Relaxed structures from a DFT study of the step O-H* + SiMe2(NMe2)2 → O-SiMe(NMe2)2* + CH4 on α-cristobalite SiO2(101) with 4.9 single silanols per nm²

They can include metastable forms, forms that only their symmetry keeps from distorting, and reference structures, such as a clean host or a free molecule. Many lattices were held, and may come from another functional. Learned potentials proposed many of the starting structures, and made any amorphous part.

A slab (5 C, 30 H, 2 N, 64 O and 33 Si atoms), relaxed in r2SCAN+rVV10 with the first 40 atoms held:
134
Lattice="12.8567 0 0 -2.0524 12.6918 0 0 0 23" pbc="T T F"
H 7.08 2.814 4.75
H 3.353 5.987 4.75
H -0.375 9.16 4.75
H 8.755 12.333 4.75
H 1.73 0.184 5.224
H 10.859 3.357 5.224
H 7.132 6.53 5.224
H 3.405 9.703 5.224
O 5.86 1.102 6.082
Si 6.589 2.542 6.105
O 2.133 4.275 6.082
Si 2.862 5.715 6.105
O 11.262 7.448 6.082
Si -0.866 8.888 6.105
O 7.535 10.621 6.082
Si 8.264 12.061 6.105
O 9.266 0.518 6.524
O 5.539 3.691 6.524
O 1.812 6.864 6.524
O 10.942 10.037 6.524
Si 2.254 0.294 6.593
O 0 2.816 6.648
Si 11.383 3.467 6.593
O 9.129 5.989 6.648
Si 7.656 6.64 6.593
O 5.402 9.162 6.648
Si 3.929 9.813 6.593
O 1.675 12.335 6.648
O 2.383 1.84 7.04
O 11.512 5.013 7.04
O 7.785 8.186 7.04
O 4.058 11.358 7.04
Si 5.232 0.017 7.095
Si 1.505 3.19 7.095
Si 10.634 6.363 7.095
Si 6.907 9.536 7.095
O 7.806 2.577 7.164
O 4.078 5.75 7.164
O 0.351 8.923 7.164
O 9.48 12.096 7.164
Si 9.107 1.721 7.601
O 10.409 2.677 7.615
Si 5.377 4.889 7.605
O 6.679 5.846 7.617
Si 1.651 8.068 7.611
O 2.958 9.018 7.615
Si 10.776 11.238 7.601
O -0.774 12.19 7.618
O 5.28 0.659 8.569
O 1.532 3.828 8.577
O 10.662 7.009 8.572
O 6.914 10.158 8.585
O 8.929 1.153 9.103
O 5.18 4.29 9.095
O 1.458 7.545 9.132
O 10.535 10.673 9.094
O 1.758 11.66 9.94
Si 4.584 0.39 9.994
O 0.058 2.172 9.988
Si 0.861 3.581 10.018
O 9.158 5.368 9.966
Si 9.971 6.77 10.003
Si 6.255 9.949 10.041
O 5.465 8.535 10.069
O 3.547 1.595 10.291
O 8.967 7.99 10.331
O -0.143 4.801 10.352
O 5.261 11.182 10.353
Si 9.393 1.393 10.636
Si 5.636 4.502 10.635
Si 11.046 10.872 10.617
Si 1.909 7.746 10.68
O -0.339 10.247 10.78
O 10.854 0.769 10.918
O 7.12 3.917 10.895
O 3.374 7.121 10.929
O 9.521 2.964 10.993
O 5.73 6.071 10.989
O -1.683 12.437 11.007
O 5.725 0.427 11.142
Si 12.407 1.13 11.131
Si 8.661 4.326 11.111
O 11.121 6.763 11.142
O 2.013 9.3 11.124
Si 1.18 10.689 11.116
O 2.016 3.569 11.154
Si 4.93 7.463 11.17
O 7.432 9.976 11.155
Si 3.335 2.681 11.475
Si -0.402 5.918 11.498
Si 8.745 9.096 11.497
Si 5.024 12.3 11.5
O 8.319 0.644 11.583
O 4.599 3.688 11.582
O 0.847 6.938 11.605
O 10.017 10.091 11.596
O 1.277 11.519 12.501
O -0.2 1.813 12.595
O 8.893 5.023 12.571
O 5.145 8.044 12.668
H 3.174 0.91 12.809
H 0.715 1.778 12.909
O 3.032 1.871 12.86
H 9.805 4.991 12.896
O -0.75 5.181 12.912
H 6.048 8.255 12.941
O 8.422 8.348 12.908
O 4.84 11.561 12.912
H -0.402 4.291 13.038
H 8.686 7.422 12.984
H 1.945 11.293 13.236
H 3.515 9.141 13.917
H 7.019 10.973 13.947
H 5.392 1.34 14.21
H 1.776 9.164 14.277
H 7.126 1.385 14.535
Si 4.339 11.759 14.457
C 2.76 9.519 14.606
N 2.774 10.989 14.626
C 6.192 0.878 14.798
C 6.887 10.759 15.008
H 7.209 9.724 15.184
H 0.773 11.181 15.237
N 5.499 10.935 15.393
C 1.767 11.522 15.546
H 1.77 12.612 15.53
H 2.957 9.101 15.602
H 7.558 11.417 15.58
H 5.996 1.086 15.854
H 1.929 11.185 16.58
C 5.251 10.641 16.788
H 5.501 9.597 17.02
H 4.195 10.791 17.034
H 5.844 11.281 17.459

A slab (5 C, 30 H, 2 N, 64 O and 33 Si atoms), relaxed in rev-vdW-DF2 with the first 40 atoms held:
134
Lattice="12.8567 0 0 -2.0524 12.6918 0 0 0 23" pbc="T T F"
H 7.08 2.814 4.75
H 3.353 5.987 4.75
H -0.375 9.16 4.75
H 8.755 12.333 4.75
H 1.73 0.184 5.224
H 10.859 3.357 5.224
H 7.132 6.53 5.224
H 3.405 9.703 5.224
O 5.86 1.102 6.082
Si 6.589 2.542 6.105
O 2.133 4.275 6.082
Si 2.862 5.715 6.105
O 11.262 7.448 6.082
Si -0.866 8.888 6.105
O 7.535 10.621 6.082
Si 8.264 12.061 6.105
O 9.266 0.518 6.524
O 5.539 3.691 6.524
O 1.812 6.864 6.524
O 10.942 10.037 6.524
Si 2.254 0.294 6.593
O 0 2.816 6.648
Si 11.383 3.467 6.593
O 9.129 5.989 6.648
Si 7.656 6.64 6.593
O 5.402 9.162 6.648
Si 3.929 9.813 6.593
O 1.675 12.335 6.648
O 2.383 1.84 7.04
O 11.512 5.013 7.04
O 7.785 8.186 7.04
O 4.058 11.358 7.04
Si 5.232 0.017 7.095
Si 1.505 3.19 7.095
Si 10.634 6.363 7.095
Si 6.907 9.536 7.095
O 7.806 2.577 7.164
O 4.078 5.75 7.164
O 0.351 8.923 7.164
O 9.48 12.096 7.164
Si 9.108 1.716 7.623
O 10.419 2.678 7.647
Si 5.378 4.884 7.627
O 6.688 5.847 7.649
Si 1.652 8.064 7.634
O 2.968 9.018 7.647
Si 10.777 11.233 7.624
O -0.764 12.191 7.649
O 5.284 0.666 8.582
O 1.534 3.839 8.588
O 10.667 7.018 8.583
O 6.913 10.168 8.597
O 8.916 1.138 9.133
O 5.167 4.271 9.124
O 10.52 10.658 9.125
O 1.443 7.532 9.164
Si 4.577 0.391 10.012
O 0.061 2.153 10.005
Si 0.852 3.583 10.035
O 9.158 5.351 9.984
Si 9.962 6.773 10.02
O 1.761 11.641 9.96
O 5.465 8.518 10.089
Si 6.245 9.952 10.062
O 3.515 1.595 10.299
O 8.932 7.991 10.34
O -0.179 4.8 10.363
O 5.226 11.183 10.37
Si 9.404 1.371 10.674
Si 5.646 4.474 10.674
Si 1.916 7.722 10.722
Si 11.054 10.845 10.657
O -0.327 10.19 10.806
O 10.866 0.713 10.945
O 7.133 3.857 10.924
O 9.57 2.95 11.042
O 5.776 6.051 11.036
O 3.384 7.066 10.956
O -1.639 12.417 11.058
O 5.711 0.455 11.183
Si 12.423 1.11 11.17
O 2.005 3.597 11.191
Si 8.676 4.307 11.15
O 11.108 6.792 11.181
Si 4.944 7.44 11.21
O 2.051 9.282 11.184
O 7.421 10.005 11.194
Si 1.19 10.672 11.158
Si 3.315 2.672 11.512
Si -0.423 5.91 11.536
Si 8.723 9.087 11.534
Si 5.008 12.299 11.542
O 8.324 0.636 11.643
O 4.603 3.667 11.642
O 0.85 6.918 11.667
O 10.022 10.068 11.657
O 1.27 11.525 12.546
O -0.196 1.812 12.642
O 8.895 5.022 12.62
O 5.146 8.03 12.721
H 3.13 0.865 12.827
O 2.98 1.838 12.893
H 9.819 4.99 12.947
O -0.801 5.151 12.949
O 8.366 8.316 12.942
H 0.731 1.775 12.959
H 8.642 7.38 13.01
H 6.066 8.211 13.001
O 4.813 11.546 12.959
H -0.46 4.244 13.062
H 1.93 11.293 13.308
H 3.506 9.145 13.985
H 7.022 11.049 14.004
H 5.355 1.37 14.241
H 1.759 9.149 14.376
H 7.109 1.424 14.538
Si 4.323 11.781 14.518
C 2.751 9.521 14.691
N 2.749 10.996 14.701
C 6.172 0.917 14.828
C 6.896 10.821 15.072
H 7.237 9.781 15.237
H 0.749 11.186 15.36
N 5.503 10.975 15.466
C 1.758 11.53 15.647
H 1.759 12.629 15.63
H 2.969 9.106 15.693
H 7.566 11.49 15.652
H 5.995 1.142 15.893
H 1.945 11.192 16.686
C 5.263 10.681 16.867
H 5.53 9.632 17.103
H 4.2 10.82 17.122
H 5.857 11.335 17.539

A slab (5 C, 30 H, 2 N, 64 O and 33 Si atoms), relaxed in PBEsol with the first 40 atoms held:
134
Lattice="12.8567 0 0 -2.0524 12.6918 0 0 0 23" pbc="T T F"
H 7.08 2.814 4.75
H 3.353 5.987 4.75
H -0.375 9.16 4.75
H 8.755 12.333 4.75
H 1.73 0.184 5.224
H 10.859 3.357 5.224
H 7.132 6.53 5.224
H 3.405 9.703 5.224
O 5.86 1.102 6.082
Si 6.589 2.542 6.105
O 2.133 4.275 6.082
Si 2.862 5.715 6.105
O 11.262 7.448 6.082
Si -0.866 8.888 6.105
O 7.535 10.621 6.082
Si 8.264 12.061 6.105
O 9.266 0.518 6.524
O 5.539 3.691 6.524
O 1.812 6.864 6.524
O 10.942 10.037 6.524
Si 2.254 0.294 6.593
O 0 2.816 6.648
Si 11.383 3.467 6.593
O 9.129 5.989 6.648
Si 7.656 6.64 6.593
O 5.402 9.162 6.648
Si 3.929 9.813 6.593
O 1.675 12.335 6.648
O 2.383 1.84 7.04
O 11.512 5.013 7.04
O 7.785 8.186 7.04
O 4.058 11.358 7.04
Si 5.232 0.017 7.095
Si 1.505 3.19 7.095
Si 10.634 6.363 7.095
Si 6.907 9.536 7.095
O 7.806 2.577 7.164
O 4.078 5.75 7.164
O 0.351 8.923 7.164
O 9.48 12.096 7.164
Si 9.111 1.72 7.616
O 10.416 2.679 7.635
Si 5.379 4.886 7.622
O 6.685 5.849 7.636
Si 1.653 8.066 7.63
O 2.966 9.017 7.635
Si 10.779 11.236 7.619
O -0.766 12.19 7.637
O 5.29 0.646 8.585
O 1.538 3.829 8.586
O 10.672 7.009 8.581
O 6.89 10.155 8.601
O 8.936 1.165 9.134
O 5.186 4.287 9.123
O 10.53 10.685 9.128
O 1.455 7.56 9.168
Si 4.584 0.379 10.014
O 0.058 2.152 9.996
Si 0.858 3.572 10.03
O 9.129 5.369 9.967
Si 9.961 6.769 10.011
O 1.758 11.641 9.975
O 5.441 8.53 10.107
Si 6.242 9.947 10.075
O 3.533 1.591 10.281
O 8.953 7.999 10.321
O -0.163 4.792 10.351
O 5.248 11.183 10.422
Si 9.393 1.417 10.678
Si 5.625 4.494 10.681
Si 1.887 7.749 10.735
Si 11.032 10.873 10.668
O -0.348 10.244 10.842
O 10.851 0.785 10.994
O 9.533 2.991 11.048
O 7.114 3.917 10.975
O 5.715 6.066 11.048
O 3.353 7.117 11.005
O -1.692 12.436 11.09
O 5.715 0.448 11.182
Si 12.414 1.149 11.188
O 2.009 3.578 11.18
Si 8.66 4.354 11.159
O 11.102 6.765 11.169
Si 4.917 7.467 11.234
O 1.994 9.298 11.218
O 7.426 9.983 11.191
Si 1.171 10.706 11.189
Si 3.316 2.654 11.495
Si -0.428 5.892 11.522
Si 8.729 9.074 11.525
O 8.314 0.674 11.634
O 4.591 3.661 11.63
Si 5.017 12.321 11.563
O 0.825 6.917 11.656
O 10.008 10.072 11.652
O -0.153 1.877 12.634
O 8.931 5.09 12.607
O 1.284 11.571 12.56
O 5.165 8.049 12.737
H 3.118 0.828 12.778
H 0.793 1.843 12.903
O 2.968 1.807 12.86
O -0.811 5.119 12.921
H 9.874 5.06 12.888
H 8.635 7.336 12.949
O 8.379 8.282 12.918
H -0.504 4.192 12.993
H 6.1 8.214 12.979
O 4.837 11.628 13.011
H 1.946 11.326 13.35
H 3.556 9.204 13.967
H 6.988 11.086 14.13
H 5.22 1.389 14.281
H 1.805 9.145 14.344
Si 4.283 11.851 14.544
H 6.967 1.52 14.607
C 2.779 9.56 14.664
N 2.717 11.026 14.668
C 6.051 0.965 14.873
C 6.82 10.863 15.194
H 0.716 11.158 15.324
H 7.119 9.809 15.369
N 5.432 11.071 15.542
C 1.72 11.514 15.622
H 1.7 12.616 15.633
H 3.007 9.162 15.673
H 7.498 11.505 15.795
H 5.849 1.16 15.94
H 1.913 11.151 16.652
C 5.132 10.79 16.926
H 4.063 10.963 17.143
H 5.355 9.732 17.178
H 5.72 11.427 17.622
